Relaxed structures from a DFT study of the I2 stacking fault on (0001) in a random wurtzite Zn0.917Cd0.083O alloy

They can include metastable forms and reference structures, such as a clean host or a free molecule. Learned potentials proposed many of the starting structures, and made any amorphous part.

The alloy (Cd6O72Zn66), relaxed in r2SCAN:
144
Lattice="9.7976 -5.6567 0 0 11.3133 0 -1.6329 -0.9428 15.7806" pbc="T T T"
Zn 4.928 -2.861 0.343
Zn 8.191 -2.844 0.302
Cd 3.235 -0.025 0.253
Zn 6.645 -0.007 0.29
Zn 1.62 2.855 0.33
Zn 4.922 2.907 0.262
Zn 9.72 5.645 0.336
Zn 3.267 5.667 0.345
Zn 6.51 5.676 0.34
Zn 8.131 2.841 0.362
Zn 0.027 5.612 0.362
Zn 1.606 8.448 0.383
O 4.902 3.02 2.231
O 8.216 -2.861 2.285
O 4.889 -2.831 2.334
O 6.719 -0.084 2.273
O -0.037 -0.021 2.317
O 1.636 2.812 2.317
O 8.152 2.85 2.346
O 0.057 5.61 2.341
O 3.263 5.684 2.332
O 6.524 5.694 2.328
O 3.106 -0.094 2.428
O 1.608 8.465 2.365
Zn 8.162 -4.715 2.95
Zn 6.577 -1.952 2.895
Cd 4.928 0.965 2.924
Zn 8.264 0.96 2.925
Zn 3.24 3.799 2.935
Zn 3.24 -1.949 3.01
Zn 1.553 0.946 2.988
Zn 0.008 3.746 2.975
Zn 6.543 3.82 2.961
Zn 1.636 6.596 2.979
Zn 4.893 6.601 2.974
Zn -0.003 9.429 2.982
O 8.178 -4.742 4.924
O 6.557 -2.061 4.857
O 8.318 1.025 4.887
O 6.524 3.749 4.942
O 3.236 3.767 4.914
O 3.253 -1.89 4.99
O 1.585 0.962 4.963
O -0.004 3.766 4.96
O 1.645 6.618 4.959
O 4.897 6.564 4.969
O 0.019 9.443 4.971
O 4.766 1.025 5.09
Zn 4.893 -2.847 5.539
Zn 3.247 5.633 5.538
Zn 6.558 5.637 5.545
Zn 8.19 -2.883 5.583
Zn -0.01 0.001 5.595
Zn 3.187 0.001 5.603
Cd 6.575 -0.033 5.638
Zn 1.631 2.83 5.595
Zn 4.864 2.898 5.626
Zn 8.178 2.855 5.581
Zn 0.039 5.648 5.581
Zn 1.625 8.482 5.615
O 4.924 -2.658 7.498
O 3.125 5.557 7.496
O 6.688 5.572 7.507
O 8.154 -2.841 7.565
O 0.021 0.01 7.57
O 3.241 0.046 7.588
O 1.605 2.815 7.577
O 8.174 2.799 7.568
O 4.887 2.863 7.603
O -0.052 5.638 7.564
O 1.642 8.482 7.617
O 6.539 0.035 7.815
Zn 8.202 -4.716 8.221
Zn 3.28 -1.829 8.18
Zn 1.619 0.951 8.232
Zn 4.86 0.98 8.231
Zn 3.225 3.74 8.231
Zn 6.551 3.741 8.206
Zn -0.017 3.762 8.195
Zn 1.587 6.567 8.164
Cd 4.897 6.593 8.201
Zn -0.017 9.446 8.165
Zn 6.562 -1.882 8.257
Zn 8.197 0.964 8.295
O 3.425 -1.796 10.149
O 1.645 6.429 10.126
O -0.139 9.524 10.128
O 8.137 -4.699 10.202
O 6.572 -1.902 10.227
O 1.626 0.937 10.216
O 4.892 0.988 10.217
O -0.009 3.728 10.176
O 3.262 3.752 10.208
O 6.48 3.805 10.184
O 8.188 0.952 10.29
O 4.89 6.6 10.377
Zn -0.028 0.04 10.837
Zn 3.283 0.04 10.845
Zn 6.501 -0.005 10.787
Zn 1.628 2.827 10.819
Zn 8.105 2.873 10.798
Zn 0.015 5.59 10.829
Cd 1.636 8.482 10.83
Zn 4.947 -2.808 10.877
Zn 8.18 -2.839 10.862
Zn 4.892 2.846 10.857
Zn 3.263 5.609 10.885
Zn 6.546 5.654 10.887
O 4.905 -2.844 12.845
O 8.198 -2.831 12.843
O 6.371 -0.091 12.764
O 0.007 0.027 12.822
O 3.234 -0.014 12.831
O 1.661 2.836 12.794
O 4.888 2.828 12.844
O 8.118 3.003 12.753
O 0.162 5.578 12.794
O 3.282 5.666 12.861
O 6.543 5.684 12.866
O 1.627 8.501 13.02
Zn 1.632 0.974 13.422
Zn 8.179 -4.711 13.485
Zn 3.314 -1.882 13.482
Zn 6.542 -1.924 13.453
Zn 4.852 0.941 13.462
Cd 8.156 0.947 13.454
Zn 0.044 3.736 13.482
Zn 3.26 3.785 13.459
Zn 6.485 3.811 13.491
Zn 1.676 6.595 13.541
Zn 4.905 6.604 13.479
Zn -0.042 9.467 13.457
O 6.607 -1.92 15.434
O 1.639 1.111 15.397
O 3.26 3.839 15.437
O -0.204 9.317 15.416
O 8.191 -4.736 15.47
O 3.445 -1.958 15.454
O 4.892 0.939 15.462
O 0.021 3.786 15.466
O 6.47 3.759 15.474
O 1.628 6.615 15.525
O 4.924 6.595 15.473
O 8.123 0.908 15.641

The alloy (Cd6O72Zn66), relaxed in r2SCAN:
144
Lattice="9.7976 -5.6567 0 0 11.3133 0 0 1.8856 15.781" pbc="T T T"
Cd 4.878 2.799 0.24
Zn 8.158 -2.815 0.335
Zn 3.226 -0.048 0.346
Zn 6.579 -0.028 0.332
Zn 1.576 2.801 0.326
Zn 8.241 2.82 0.322
Zn 0.042 5.62 0.34
Zn 3.253 5.681 0.341
Zn 6.545 5.749 0.266
Zn 9.771 5.659 0.339
Zn 4.911 8.516 0.346
Zn 1.675 8.487 0.37
O 6.53 5.857 2.235
O 8.165 -2.794 2.324
O 3.234 -0.024 2.33
O 6.527 0 2.324
O 1.601 2.801 2.308
O 8.32 2.75 2.304
O 0.055 5.615 2.319
O 3.267 5.644 2.328
O 9.791 5.67 2.325
O 1.692 8.464 2.349
O 4.902 8.523 2.335
O 4.733 2.732 2.412
Zn 8.21 0.877 2.906
Cd 6.533 3.809 2.943
Zn 4.869 6.639 2.939
Zn 0.083 9.441 2.929
Zn 6.537 -1.882 2.97
Zn 1.631 0.938 2.972
Zn 4.868 0.875 2.988
Zn 0.006 3.758 2.958
Zn 3.184 3.775 2.985
Zn 1.642 6.592 2.974
Zn 8.183 6.643 2.952
Zn 3.278 9.433 2.985
O 8.189 0.768 4.867
O 0.015 3.738 4.931
O 4.871 6.598 4.918
O 8.159 6.576 4.934
O 0.152 9.511 4.891
O 6.533 -1.92 4.966
O 4.884 0.939 4.971
O 1.652 0.957 4.959
O 3.219 3.79 4.961
O 1.632 6.599 4.961
O 3.282 9.449 4.963
O 6.396 3.856 5.108
Zn 8.19 -2.85 5.547
Zn 6.521 -0.017 5.534
Zn 4.884 8.464 5.542
Zn 3.26 0.002 5.61
Zn 1.627 2.826 5.596
Zn 4.817 2.824 5.605
Cd 8.208 2.796 5.644
Zn 0.03 5.601 5.579
Zn 3.265 5.658 5.594
Zn 6.5 5.732 5.632
Zn 1.673 8.48 5.583
Zn 0.014 11.342 5.578
O 8.317 -2.916 7.509
O 6.551 0.174 7.492
O 4.763 8.386 7.5
O 3.275 0 7.608
O 9.789 -0.012 7.562
O 1.653 2.837 7.569
O 4.87 2.873 7.589
O 3.238 5.642 7.577
O 6.521 5.695 7.61
O 1.581 8.465 7.567
O 0.009 11.284 7.563
O 8.175 2.865 7.825
Cd 6.532 -1.884 8.204
Zn 8.193 0.941 8.249
Zn 1.616 0.958 8.161
Zn 4.909 0.999 8.184
Zn 0.036 3.77 8.215
Zn 3.25 3.78 8.235
Zn 6.49 3.808 8.228
Zn 1.616 6.587 8.199
Zn 4.856 6.567 8.234
Zn 8.188 6.569 8.215
Zn 3.221 9.399 8.156
Zn 0.037 9.454 8.298
O 1.493 1.033 10.12
O 3.277 9.264 10.116
O 9.76 -1.867 10.195
O 8.199 0.916 10.219
O 5.05 1.034 10.15
O 3.253 3.76 10.219
O 6.523 3.815 10.216
O 1.625 6.544 10.183
O 4.888 6.574 10.215
O 8.121 6.63 10.194
O 0.035 9.445 10.295
O 6.522 -1.868 10.381
Cd 3.264 -0.001 10.843
Zn 8.142 2.818 10.754
Zn 1.59 2.862 10.822
Zn 4.913 2.868 10.847
Zn 3.259 5.642 10.84
Zn 9.749 5.709 10.826
Zn 1.658 8.41 10.82
Zn 8.173 -2.827 10.884
Zn 6.57 0.038 10.897
Zn 0.006 5.645 10.87
Zn 6.528 5.674 10.853
Zn 4.895 8.443 10.863
O 8.037 2.722 12.725
O 1.591 2.84 12.797
O 4.87 2.824 12.834
O 3.299 5.621 12.824
O 6.532 5.655 12.843
O 9.78 5.841 12.789
O 1.824 8.374 12.783
O 4.917 8.498 12.832
O 8.151 -2.802 12.861
O 6.504 0.025 12.87
O 0.014 5.655 12.854
O 3.25 0.011 13.026
Zn 3.224 3.739 13.417
Zn 6.524 3.753 13.415
Zn 4.896 6.62 13.43
Cd 0.018 9.414 13.408
Zn 6.523 -1.856 13.452
Zn 9.784 -1.885 13.487
Zn 8.162 0.915 13.48
Zn 1.614 1.001 13.525
Zn 4.904 0.972 13.535
Zn 1.677 6.54 13.484
Zn 8.126 6.64 13.493
Zn 3.319 9.414 13.534
O 6.531 -1.807 15.439
O 3.082 3.652 15.383
O 6.708 3.689 15.393
O 4.903 6.767 15.403
O 9.75 -1.901 15.47
O 8.208 0.937 15.468
O 4.907 0.979 15.52
O 1.666 6.567 15.47
O 8.145 6.592 15.485
O 3.291 9.445 15.512
O 1.584 12.236 15.506
O 0.073 9.396 15.592

The alloy (Cd6O72Zn66), relaxed in r2SCAN:
144
Lattice="9.7976 -5.6567 0 0 11.3133 0 1.6329 -0.9428 15.7796" pbc="T T T"
Zn 8.186 -2.869 0.325
Zn 3.212 -0.012 0.341
Cd 6.537 -0.002 0.253
Zn 1.666 2.804 0.309
Zn 4.885 2.862 0.324
Zn 8.171 2.93 0.301
Zn 0.102 5.611 0.324
Zn 3.285 5.633 0.335
Zn 6.523 5.685 0.335
Zn 4.863 8.444 0.346
Zn 9.781 -5.638 0.351
Zn 1.639 8.499 0.374
O 9.794 -5.62 2.336
O 8.149 -2.838 2.318
O 9.978 -0.108 2.304
O 3.239 -0.017 2.322
O 1.685 2.791 2.289
O 4.899 2.82 2.313
O 8.157 3.036 2.267
O 3.316 5.624 2.315
O 6.522 5.693 2.323
O 4.871 8.463 2.332
O 6.385 -0.087 2.426
O 1.643 8.506 2.358
Zn 9.835 -1.976 2.907
Cd 8.203 0.976 2.936
Zn 6.492 3.814 2.945
Zn 1.723 6.612 2.928
Zn 3.279 -1.878 2.987
Zn 6.501 -1.949 2.992
Zn 1.638 0.938 2.954
Zn 4.829 0.954 2.983
Zn 3.27 3.759 2.965
Zn 9.821 3.816 2.963
Zn 4.895 6.602 2.971
Zn 8.156 6.596 2.969
O 9.82 -2.07 4.867
O 1.648 0.913 4.928
O 9.793 3.749 4.945
O 6.499 3.77 4.922
O 1.786 6.679 4.89
O 3.291 -1.871 4.973
O 6.517 -1.892 4.977
O 4.855 0.964 4.959
O 3.26 3.769 4.951
O 4.909 6.619 4.951
O 8.161 6.563 4.964
O 8.036 1.026 5.102
Zn 8.152 -2.851 5.54
Zn 6.511 5.637 5.537
Zn 9.822 5.639 5.546
Zn 3.261 0.003 5.591
Zn 6.454 -0.002 5.6
Cd 9.843 -0.04 5.641
Zn 1.662 2.773 5.586
Zn 4.893 2.83 5.592
Zn 8.131 2.902 5.629
Zn 3.305 5.648 5.583
Zn 1.649 8.511 5.577
Zn 4.895 8.48 5.618
O 9.948 -5.738 7.508
O 8.186 -2.661 7.498
O 6.393 5.559 7.494
O 4.906 -2.832 7.619
O 3.288 0.011 7.563
O 6.505 0.045 7.586
O 1.622 2.818 7.569
O 4.869 2.813 7.573
O 8.153 2.866 7.609
O 3.21 5.637 7.565
O 1.642 8.454 7.564
O 9.806 0.034 7.821
Zn 3.245 -1.864 8.159
Zn 6.546 -1.828 8.181
Zn 1.672 0.938 8.216
Zn 4.884 0.951 8.233
Zn 8.125 0.98 8.227
Zn 6.486 3.741 8.228
Zn 9.822 3.744 8.207
Zn 3.252 3.759 8.198
Zn 4.853 6.562 8.161
Cd 8.159 6.595 8.213
Zn 9.823 -1.885 8.26
Zn 1.665 6.624 8.3
O 3.116 -1.779 10.12
O 4.911 6.413 10.12
O 9.828 -1.905 10.233
O 6.687 -1.797 10.15
O 4.89 0.932 10.215
O 1.608 0.954 10.194
O 8.157 0.989 10.216
O 3.267 3.717 10.178
O 6.519 3.751 10.205
O 9.76 3.812 10.185
O 1.657 6.618 10.297
O 8.145 6.609 10.391
Zn 6.545 0.04 10.842
Zn 9.767 -0.003 10.782
Zn 1.648 2.814 10.843
Zn 4.9 2.812 10.842
Zn 8.161 2.858 10.83
Zn 3.278 5.582 10.821
Zn 1.582 8.539 10.825
Cd 4.886 8.475 10.792
Zn 9.81 -5.647 10.881
Zn 8.2 -2.8 10.902
Zn 3.238 0.04 10.85
Zn 6.525 5.602 10.897
O 9.642 -0.09 12.763
O 3.274 0.027 12.834
O 6.509 -0.022 12.827
O 1.669 2.818 12.818
O 4.95 2.791 12.822
O 8.173 2.865 12.809
O 3.418 5.548 12.784
O 1.612 8.673 12.787
O 9.801 -5.594 12.857
O 8.137 -2.82 12.879
O 6.545 5.647 12.875
O 4.844 8.458 12.969
Zn 9.819 -1.933 13.431
Zn 8.121 0.979 13.406
Cd 1.633 6.6 13.445
Zn 8.155 -4.698 13.486
Zn 6.493 -1.895 13.468
Zn 3.251 -1.832 13.516
Zn 4.909 0.929 13.476
Zn 1.646 0.952 13.488
Zn 3.319 3.705 13.458
Zn 6.541 3.764 13.482
Zn 9.76 3.845 13.468
Zn 4.926 6.571 13.53
O 6.366 -1.981 15.432
O 9.978 -1.974 15.407
O 8.175 1.129 15.383
O 3.336 3.728 15.437
O 9.79 3.851 15.445
O 8.155 -4.69 15.483
O 1.664 0.936 15.473
O 4.926 0.918 15.465
O 6.546 3.791 15.466
O 4.861 6.565 15.511
O 3.213 9.422 15.498
O 1.623 6.588 15.644

The alloy (Cd6O72Zn66), relaxed in r2SCAN:
144
Lattice="9.7976 -5.6567 0 0 11.3133 0 0 -1.8856 15.7816" pbc="T T T"
Cd 4.873 0.978 0.234
Zn 8.166 -4.734 0.303
Zn 6.567 -1.975 0.274
Zn 9.796 -1.873 0.307
Zn 8.235 0.947 0.3
Zn 1.571 0.972 0.337
Zn 3.232 3.823 0.33
Zn 6.57 3.795 0.322
Zn 4.924 6.568 0.334
Zn 3.248 9.389 0.324
Zn 1.671 6.599 0.356
Zn 0.019 9.45 0.364
O 6.544 -2.083 2.249
O 8.17 -4.784 2.283
O 3.267 -1.879 2.323
O 1.588 0.97 2.318
O 8.306 1.004 2.272
O 0.005 3.778 2.3
O 3.236 3.81 2.316
O 6.535 3.752 2.316
O 1.697 6.626 2.329
O 4.919 6.562 2.323
O 0.026 9.436 2.348
O 4.717 1.041 2.399
Zn 4.872 -2.868 2.939
Zn 8.212 -2.907 2.888
Cd 6.518 -0.027 2.945
Zn 8.187 2.845 2.95
Zn 0.079 5.665 2.915
Zn -0.001 -0.006 2.957
Zn 3.177 -0.008 2.98
Zn 1.632 2.841 2.959
Zn 4.866 2.896 2.972
Zn 6.546 5.635 2.957
Zn 3.284 5.672 2.975
Zn 1.645 8.489 2.978
O 8.192 -2.996 4.855
O 4.884 -2.812 4.934
O 0.012 -0.025 4.934
O 8.158 2.803 4.94
O 0.152 5.731 4.882
O 3.218 0.007 4.961
O 1.636 2.833 4.951
O 4.873 2.845 4.951
O 6.538 5.629 4.959
O 3.286 5.686 4.958
O 1.654 8.5 4.97
O 6.396 0.072 5.115
Zn 6.516 -3.777 5.516
Zn 8.19 4.691 5.547
Zn 1.621 -0.942 5.598
Zn 4.813 -0.945 5.626
Zn 0.031 1.838 5.575
Zn 3.265 1.881 5.587
Zn 6.5 1.952 5.629
Zn 1.68 4.713 5.58
Zn 4.888 4.712 5.552
Zn 0.016 7.564 5.573
Zn 3.273 7.554 5.605
Cd 8.212 -0.975 5.652
O 6.546 -3.593 7.479
O 4.765 4.623 7.506
O 8.317 4.63 7.509
O 9.785 -3.778 7.558
O 1.654 -0.928 7.571
O 4.868 -0.899 7.603
O 3.235 1.869 7.573
O 6.522 1.918 7.61
O 1.581 4.698 7.563
O 0.011 7.512 7.559
O 3.281 7.546 7.607
O 8.171 -0.905 7.831
Zn 4.913 -2.771 8.199
Zn 8.188 -2.83 8.247
Zn 0.036 0.003 8.214
Zn 3.248 0.012 8.247
Zn 6.487 0.038 8.242
Zn 1.616 2.818 8.191
Zn 4.855 2.798 8.221
Zn 8.189 2.797 8.206
Zn 3.222 5.63 8.158
Cd 6.535 5.665 8.206
Zn 1.617 8.504 8.152
Zn 0.036 5.683 8.298
O 3.28 5.482 10.117
O 1.491 8.585 10.111
O 9.764 -5.635 10.193
O 8.193 -2.855 10.217
O 5.051 -2.737 10.168
O 3.258 -0.009 10.232
O 6.515 0.041 10.231
O 1.619 2.774 10.173
O 4.888 2.801 10.199
O 8.124 2.857 10.184
O 0.027 5.675 10.293
O 6.515 5.658 10.383
Zn 8.137 -0.954 10.761
Zn 1.592 -0.906 10.83
Zn 3.258 1.884 10.832
Zn 6.525 1.911 10.845
Zn 9.751 1.941 10.817
Zn 1.651 4.639 10.811
Cd 3.252 7.534 10.822
Zn 6.574 -3.751 10.893
Zn 4.909 -0.903 10.876
Zn 0.005 1.877 10.867
Zn 4.891 4.653 10.882
Zn 8.178 4.711 10.875
O 8.022 -1.045 12.736
O 1.609 -0.918 12.808
O 3.291 1.885 12.809
O 6.54 1.905 12.829
O 1.805 4.614 12.77
O 8.174 4.738 12.849
O 0.001 7.738 12.777
O 6.518 -3.792 12.864
O 4.862 -0.955 12.88
O 0.008 1.894 12.85
O 4.912 4.681 12.857
O 3.233 7.526 13.003
Zn 3.22 0.021 13.423
Zn 6.522 0.015 13.413
Cd 0.009 5.66 13.402
Zn 9.793 -5.645 13.482
Zn 4.902 -2.853 13.483
Zn 8.149 -2.859 13.473
Zn 1.664 2.789 13.48
Zn 4.901 2.808 13.49
Zn 8.144 2.869 13.484
Zn 3.313 5.622 13.526
Zn 6.529 5.636 13.451
Zn 1.627 8.551 13.524
O 4.915 -3 15.447
O 3.07 0.12 15.384
O 6.705 0.083 15.382
O 6.54 5.583 15.431
O 9.755 -5.633 15.461
O 1.643 -2.799 15.505
O 8.159 -2.824 15.461
O 4.905 2.796 15.476
O 8.201 2.824 15.461
O 1.607 2.861 15.458
O 3.296 5.619 15.5
O 0.07 5.687 15.58

The alloy (Cd6O72Zn66), relaxed in r2SCAN:
144
Lattice="9.7976 -5.6567 0 0 11.3133 0 1.6329 0.9428 15.7828" pbc="T T T"
Zn 6.525 3.827 0.25
Zn 6.569 -1.947 0.334
Zn 9.794 -1.903 0.29
Zn 8.19 0.891 0.302
Zn 1.597 0.956 0.337
Cd 4.902 0.963 0.327
Zn 3.234 3.829 0.32
Zn 9.829 3.814 0.312
Zn 4.896 6.591 0.328
Zn 8.168 6.594 0.334
Zn 3.256 9.402 0.295
Zn 1.643 6.588 0.371
O 6.359 3.865 2.217
O 9.805 -1.956 2.272
O 6.55 -1.926 2.325
O 8.155 0.74 2.273
O 1.667 0.95 2.321
O 3.236 3.803 2.305
O 9.951 3.862 2.28
O 4.871 6.627 2.316
O 8.17 6.581 2.325
O 3.315 9.464 2.283
O 1.639 6.597 2.356
O 4.909 0.957 2.509
Zn 9.832 -0.084 2.901
Zn 1.645 2.824 2.936
Cd 8.145 2.824 2.891
Zn 6.503 5.692 2.931
Zn 1.71 8.5 2.914
Zn 4.898 8.499 2.945
Zn 8.182 -2.85 2.958
Zn 6.519 -0.067 3.006
Zn 3.26 -0.011 3.006
Zn 4.846 2.871 2.987
Zn 3.273 5.667 2.978
Zn 9.826 5.693 2.963
O 9.823 -0.177 4.867
O 1.656 2.801 4.917
O 9.793 5.636 4.948
O 6.507 5.658 4.913
O 4.912 8.513 4.936
O 1.781 8.564 4.883
O 8.174 -2.864 4.959
O 3.277 0.007 4.996
O 6.527 0 4.99
O 4.867 2.86 4.965
O 3.271 5.661 4.965
O 8.02 2.907 5.066
Zn 9.834 -3.789 5.546
Zn 8.161 -0.966 5.543
Zn 6.514 7.528 5.524
Zn 4.899 -0.942 5.617
Zn 3.27 1.89 5.587
Zn 6.453 1.885 5.621
Cd 9.829 1.857 5.631
Zn 1.667 4.661 5.577
Zn 4.903 4.726 5.602
Zn 8.132 4.778 5.619
Zn 3.308 7.546 5.579
Zn 1.639 10.389 5.591
O 9.956 -3.857 7.508
O 8.187 -0.775 7.5
O 6.392 7.442 7.482
O 4.913 -0.945 7.619
O 3.293 1.9 7.564
O 6.51 1.932 7.598
O 1.624 4.703 7.56
O 4.873 4.701 7.582
O 8.155 4.745 7.601
O 3.214 7.526 7.562
O 1.642 10.339 7.573
O 9.803 1.922 7.813
Cd 8.163 -2.838 8.198
Zn 3.249 0.021 8.155
Zn 9.828 0.001 8.25
Zn 6.548 0.058 8.192
Zn 1.675 2.828 8.215
Zn 4.887 2.839 8.24
Zn 8.127 2.867 8.243
Zn 3.249 5.648 8.193
Zn 6.494 5.627 8.227
Zn 9.819 5.626 8.21
Zn 4.857 8.45 8.158
Zn 1.665 8.506 8.297
O 3.124 0.101 10.117
O 4.913 8.304 10.117
O 9.83 -0.023 10.221
O 6.688 0.095 10.161
O 1.601 2.847 10.194
O 4.895 2.82 10.223
O 8.153 2.872 10.23
O 3.252 5.605 10.174
O 6.524 5.632 10.205
O 9.757 5.688 10.189
O 1.658 8.503 10.292
O 8.15 -2.828 10.373
Cd 4.892 -0.953 10.81
Zn 3.232 1.927 10.828
Zn 9.772 1.875 10.771
Zn 4.89 4.709 10.827
Zn 8.161 4.739 10.85
Zn 3.279 7.469 10.816
Zn 1.586 10.422 10.82
Zn 9.809 -3.77 10.879
Zn 8.207 -0.925 10.883
Zn 6.544 1.926 10.871
Zn 1.64 4.703 10.865
Zn 6.528 7.489 10.885
O 9.655 1.784 12.745
O 3.253 1.92 12.805
O 1.643 4.713 12.847
O 4.914 4.706 12.805
O 8.169 4.734 12.836
O 3.423 7.446 12.776
O 1.629 10.558 12.784
O 9.798 -3.739 12.854
O 8.146 -0.967 12.853
O 6.497 1.875 12.87
O 6.547 7.53 12.859
O 4.878 -0.957 12.992
Zn 4.868 2.845 13.445
Zn 8.148 2.839 13.42
Cd 1.633 8.485 13.438
Zn 8.16 -2.836 13.484
Zn 6.544 -0.017 13.484
Zn 9.779 -0.043 13.457
Zn 3.27 0.069 13.49
Zn 1.631 2.831 13.481
Zn 3.293 5.615 13.478
Zn 6.52 5.649 13.457
Zn 9.775 5.707 13.482
Zn 4.936 8.455 13.523
O 6.564 -0.16 15.444
O 9.795 -0.033 15.436
O 4.748 2.932 15.411
O 8.328 2.915 15.388
O 6.5 5.667 15.434
O 3.29 0.033 15.464
O 1.609 2.818 15.46
O 3.23 5.682 15.457
O 9.823 5.673 15.463
O 8.169 8.438 15.474
O 4.887 8.452 15.498
O 1.654 8.501 15.627

The alloy (Cd6O72Zn66), relaxed in r2SCAN:
144
Lattice="9.7976 -5.6567 0 0 11.3133 0 -1.6329 0.9428 15.7819" pbc="T T T"
Zn 8.185 -4.709 0.329
Zn 6.56 -1.959 0.304
Cd 4.898 0.933 0.264
Zn 8.191 0.938 0.347
Zn 1.59 0.969 0.344
Zn -0.014 3.797 0.31
Zn 3.207 3.842 0.258
Zn 6.598 3.827 0.255
Zn 4.914 6.573 0.332
Zn 3.245 9.374 0.328
Zn 0.023 9.474 0.345
Zn 1.634 6.592 0.385
O 3.096 3.878 2.224
O 6.698 3.855 2.23
O 8.206 -4.707 2.315
O 6.541 -1.963 2.285
O 8.153 0.937 2.335
O 1.644 0.961 2.33
O -0.032 3.8 2.298
O 4.909 6.577 2.324
O 3.268 9.394 2.325
O 0.055 9.477 2.32
O 4.903 0.767 2.439
O 1.606 6.622 2.364
Zn 8.181 -2.837 2.941
Zn 6.58 -0.103 2.941
Zn 1.581 2.85 2.94
Zn 8.245 2.839 2.903
Cd 4.889 2.88 2.932
Zn 6.572 5.687 2.943
Zn 4.902 8.466 2.948
Zn 3.216 -0.055 2.991
Zn 0.019 0.017 2.983
Zn -0.009 5.66 2.975
Zn 3.246 5.697 2.951
Zn 1.631 8.498 2.971
O 8.189 -2.864 4.92
O 6.566 -0.194 4.903
O 1.606 2.844 4.924
O 8.31 2.901 4.874
O 6.532 5.632 4.931
O 3.247 5.654 4.93
O 0.023 0.014 4.971
O 3.235 0.002 4.98
O 0.002 5.649 4.965
O 4.901 8.449 4.953
O 1.642 8.506 4.958
O 4.757 2.917 5.103
Zn 4.876 -0.962 5.533
Zn 3.249 7.525 5.534
Zn 6.562 7.522 5.537
Zn 8.207 -1.011 5.596
Cd 6.565 1.849 5.631
Zn 0.011 1.891 5.582
Zn 3.187 1.882 5.621
Zn 1.638 4.708 5.588
Zn 8.182 4.733 5.571
Zn 4.877 4.79 5.637
Zn 0.036 7.533 5.58
Zn 1.625 10.365 5.625
O 6.688 -3.858 7.501
O 4.91 -0.776 7.495
O 3.128 7.441 7.491
O 8.157 -0.959 7.574
O 1.642 -0.947 7.623
O 0.029 1.899 7.557
O 3.237 1.929 7.599
O 1.605 4.693 7.572
O 4.892 4.748 7.615
O 8.176 4.682 7.556
O -0.054 7.52 7.563
O 6.535 1.92 7.814
Zn 8.206 -2.836 8.214
Zn -0.019 0.022 8.152
Zn 6.555 -0.003 8.243
Zn 3.277 0.056 8.198
Zn 1.618 2.837 8.249
Zn 4.858 2.864 8.239
Zn -0.013 5.643 8.197
Zn 3.223 5.623 8.227
Zn 6.561 5.626 8.209
Zn 1.589 8.447 8.157
Cd 4.898 8.477 8.201
Zn 8.195 2.851 8.287
O -0.144 0.104 10.112
O 1.648 8.302 10.116
O 8.134 -2.811 10.192
O 6.559 -0.024 10.214
O 3.417 0.091 10.168
O 1.626 2.819 10.232
O 4.884 2.87 10.229
O -0.012 5.603 10.179
O 3.255 5.63 10.205
O 6.494 5.688 10.187
O 8.188 2.847 10.281
O 4.881 8.484 10.378
Zn -0.039 1.923 10.837
Zn 6.506 1.875 10.764
Zn 1.625 4.71 10.836
Zn 4.895 4.738 10.842
Zn 8.121 4.763 10.817
Zn 0.011 7.473 10.808
Cd 1.617 10.356 10.812
Zn 6.544 -3.768 10.874
Zn 8.165 -0.953 10.859
Zn 4.941 -0.925 10.888
Zn 3.278 1.924 10.873
Zn 3.259 7.485 10.89
O 6.391 1.788 12.738
O 6.541 -3.73 12.847
O 8.161 -0.935 12.842
O -0.02 1.915 12.815
O 1.653 4.711 12.816
O 4.911 4.736 12.829
O 8.172 4.9 12.777
O 0.157 7.456 12.767
O 4.885 -0.965 12.859
O 3.232 1.87 12.875
O 3.28 7.521 12.866
O 1.599 10.348 12.994
Zn 1.598 2.843 13.434
Zn 4.887 2.842 13.413
Cd 8.164 2.831 13.442
Zn 8.163 -2.811 13.489
Zn 3.267 -0.032 13.472
Zn 6.51 -0.027 13.475
Zn 0.001 0.066 13.516
Zn 0.015 5.626 13.453
Zn 3.268 5.642 13.476
Zn 6.521 5.713 13.46
Zn 1.669 8.449 13.534
Zn 4.897 8.473 13.473
O 3.273 -0.201 15.43
O 1.477 2.93 15.402
O 5.059 2.918 15.382
O -0.059 5.707 15.425
O 6.595 5.698 15.431
O 8.147 -2.796 15.47
O 0.024 0.032 15.497
O 6.512 0.011 15.462
O 3.272 5.636 15.463
O 1.631 8.427 15.511
O 4.91 8.424 15.46
O -1.608 8.515 15.625
